Relaxed surfaces of MnCo5Pt4 (Cmcm)

Miller indices refer to the conventional cell with roughly a = 13.2 Å, b = 4.6 Å, c = 8.7 Å. A slab's termination, or an adsorbate's site, needn't be the most stable one. Unless it was free, the lattice is the bulk crystal's, which may come from another functional.

A (001) slab (20 Co, 4 Mn and 16 Pt atoms, net moment 61.3 μB), relaxed in r2SCAN with the first 20 atoms held:
40
Lattice="4.5487 0 0 2.2744 6.7495 0 0 0 29.2728" pbc="T T F"
Mn 0 0 11.424
Pt 2.274 1.408 11.424
Co 4.549 2.818 11.424
Co 2.274 3.931 11.424
Pt 4.549 5.341 11.424
Co 1.614 0 13.565
Pt 3.895 1.424 13.565
Co 1.544 2.762 13.565
Co 3.819 3.988 13.565
Pt 6.169 5.325 13.565
Mn 0 0 15.707
Pt 2.274 1.408 15.707
Co 4.549 2.818 15.707
Co 2.274 3.931 15.707
Pt 4.549 5.341 15.707
Co 2.935 0 17.849
Pt 0.654 1.424 17.849
Co 3.005 2.762 17.849
Co 5.279 3.988 17.849
Pt 2.929 5.325 17.849
Mn 0.041 0 6.994
Pt 2.352 1.397 7.138
Pt 4.626 5.353 7.138
Co 4.528 2.834 7.311
Co 2.253 3.916 7.311
Co 2.949 0 9.254
Pt 0.663 1.394 9.28
Co 3.018 2.763 9.288
Co 5.292 3.987 9.288
Pt 2.937 5.356 9.28
Mn 4.532 0 20.018
Pt 2.26 1.402 19.992
Co 4.513 2.81 19.995
Co 2.239 3.939 19.995
Pt 4.534 5.348 19.992
Co 1.548 2.751 22.027
Co 3.822 3.999 22.027
Co 1.587 0 22.161
Pt 3.891 1.402 22.155
Pt 6.166 5.348 22.155

A (100) slab (20 Co, 4 Mn and 16 Pt atoms, net moment 62.4 μB), relaxed in r2SCAN with the first 16 atoms held:
40
Lattice="4.5487 0 0 0 8.5673 0 0 0 26.3709" pbc="T T F"
Pt 2.274 0 11.073
Pt 0.654 2.142 11.057
Pt 2.274 4.284 11.073
Pt 3.895 6.425 11.057
Mn 0 0 12.481
Co 2.935 2.142 12.481
Mn 0 4.284 12.481
Co 1.614 6.425 12.481
Pt 2.274 0 13.889
Pt 0.654 2.142 13.906
Pt 2.274 4.284 13.889
Pt 3.895 6.425 13.906
Co 3.005 2.142 15.243
Co 1.544 6.425 15.243
Co 0 0 15.3
Co 0 4.284 15.3
Pt 0 0 7.2
Pt 2.986 2.142 7.202
Pt 0 4.284 7.2
Pt 1.563 6.425 7.202
Co 2.274 0 8.494
Co 0.795 2.142 8.5
Co 2.274 4.284 8.494
Co 3.753 6.425 8.5
Co 0 0 9.659
Co 2.982 2.142 9.739
Co 0 4.284 9.659
Co 1.567 6.425 9.739
Co 2.274 0 16.416
Co 2.274 4.284 16.416
Co 0.722 2.142 16.45
Co 3.827 6.425 16.45
Pt 0 0 17.881
Pt 2.936 2.142 17.857
Pt 0 4.284 17.881
Pt 1.612 6.425 17.857
Co 0.691 2.142 18.982
Co 3.858 6.425 18.982
Mn 2.274 0 19.22
Mn 2.274 4.284 19.22

A (312) slab (40 Co, 8 Mn and 32 Pt atoms, net moment 125.7 μB), relaxed in r2SCAN:
80
Lattice="9.5974 0 0 -3.1297 10.6926 0 0 0 24.7719" pbc="T T F"
Co 3.98 0.69 7.48
Pt 1.461 0.256 7.819
Co 5.142 3.012 7.751
Co -1.216 8.446 7.879
Pt 2.59 2.724 8.106
Pt 5.91 7.936 8.093
Co 6.341 5.41 8.151
Co 5.388 10.444 8.25
Mn 0.007 2.37 8.346
Pt 3.853 5.065 8.401
Mn 3.208 7.658 8.391
Pt 2.772 10.235 8.606
Pt 7.097 1.954 8.898
Co 1.3 4.776 8.911
Pt 0.64 7.221 8.988
Co 0.288 9.819 9.247
Pt 8.293 4.426 9.292
Co 4.494 1.649 9.577
Co -1.973 6.982 9.671
Co -2.258 9.405 9.794
Co 5.654 3.914 9.955
Co 2.123 1.139 10.138
Co 5.301 6.414 10.129
Pt 4.695 8.981 10.294
Co 3.183 3.522 10.545
Pt 9.053 0.753 10.579
Pt 2.723 6.143 10.581
Co 2.073 8.692 10.656
Pt 0.631 3.159 10.904
Mn 6.438 0.417 11.021
Mn 0.072 5.758 11.101
Pt -0.478 8.337 11.304
Co 7.611 2.835 11.355
Pt 7.067 5.371 11.622
Pt 3.829 0.063 11.671
Co 6.578 7.953 11.767
Pt 5.022 2.465 11.972
Co 4.447 5.044 12.131
Co -1.917 10.384 12.086
Co 4.201 7.472 12.335
Co 2.371 2.099 12.437
Co 2.124 4.526 12.641
Co 5.359 9.879 12.686
Pt 1.55 7.105 12.8
Co -0.006 1.617 13.005
Pt -0.495 4.2 13.15
Pt 2.743 9.507 13.101
Co -1.039 6.735 13.417
Pt 7.05 1.233 13.468
Mn 6.5 3.812 13.671
Mn 0.134 9.153 13.751
Pt 5.941 6.411 13.868
Co 4.499 0.879 14.116
Pt 3.849 3.427 14.191
Co 3.389 6.048 14.227
Pt -2.481 8.817 14.193
Pt 1.877 0.59 14.478
Co 1.271 3.157 14.643
Co 4.448 8.432 14.634
Co 0.917 5.657 14.817
Co 8.83 0.166 14.978
Co 8.544 2.588 15.101
Co 2.078 7.922 15.195
Pt 7.877 5.144 15.48
Co 3.155 10.444 15.525
Pt 5.931 2.349 15.784
Co 5.272 4.794 15.861
Pt -0.526 7.617 15.874
Pt 0.671 10.028 16.166
Mn 3.364 1.913 16.381
Pt 2.719 4.506 16.371
Mn 6.565 7.2 16.426
Co -1.946 9.819 16.522
Co 0.23 4.16 16.621
Pt 0.662 1.634 16.679
Pt 3.982 6.847 16.666
Co 7.788 1.125 16.893
Co 1.43 6.558 17.021
Pt 5.111 9.314 16.953
Co 2.592 8.88 17.292

A (110) slab (30 Co, 6 Mn and 24 Pt atoms, net moment 93.1 μB), relaxed in r2SCAN with the first 20 atoms held:
60
Lattice="7.1224 0 0 0 8.5673 0 0 0 26.7955" pbc="T T F"
Co 4.012 2.142 11.451
Co 2.671 0 11.769
Co 2.671 4.284 11.769
Pt 1.141 6.425 11.944
Co 6.607 2.142 12.399
Pt 5.062 0 12.575
Pt 5.062 4.284 12.575
Co 3.546 6.425 12.834
Co 2.124 2.142 13.214
Pt 0.608 0 13.474
Pt 0.608 4.284 13.474
Co 6.185 6.425 13.65
Pt 4.529 2.142 14.105
Co 2.999 0 14.28
Co 2.999 4.284 14.28
Co 1.658 6.425 14.598
Pt 0.106 2.142 15.015
Mn 5.67 0 15.18
Mn 5.67 4.284 15.18
Pt 4.111 6.425 15.345
Co 5.4 2.142 7.375
Co 4.138 0.013 7.687
Co 4.138 4.27 7.687
Pt 2.803 6.425 7.712
Co 0.914 2.142 8.196
Pt 6.57 4.305 8.249
Pt 6.57 8.546 8.249
Co 5.16 6.425 8.559
Co 3.545 2.142 8.873
Pt 2.046 0.027 9.063
Pt 2.046 4.256 9.063
Co 0.58 6.425 9.26
Pt 5.974 2.142 9.849
Co 4.473 4.295 9.983
Co 4.473 8.556 9.983
Co 3.085 6.425 10.289
Pt 1.568 2.142 10.724
Mn 0.015 4.302 10.85
Mn 0.015 8.549 10.85
Pt 5.575 6.425 11.051
Co 2.529 2.142 15.779
Co 1.207 4.288 16.058
Co 1.207 8.563 16.058
Pt 6.792 6.425 16.212
Co 5.161 2.142 16.753
Pt 3.626 0.013 16.877
Pt 3.626 4.271 16.877
Co 2.078 6.425 17.114
Co 0.616 2.142 17.539
Pt 6.274 4.34 17.874
Pt 6.274 8.511 17.874
Co 4.728 6.425 17.999
Co 1.579 4.329 18.417
Co 1.579 8.521 18.417
Pt 2.984 2.142 18.451
Co 0.261 6.425 18.777
Pt 5.686 2.142 19.231
Mn 4.173 0.02 19.527
Mn 4.173 4.264 19.527
Pt 2.694 6.425 19.593
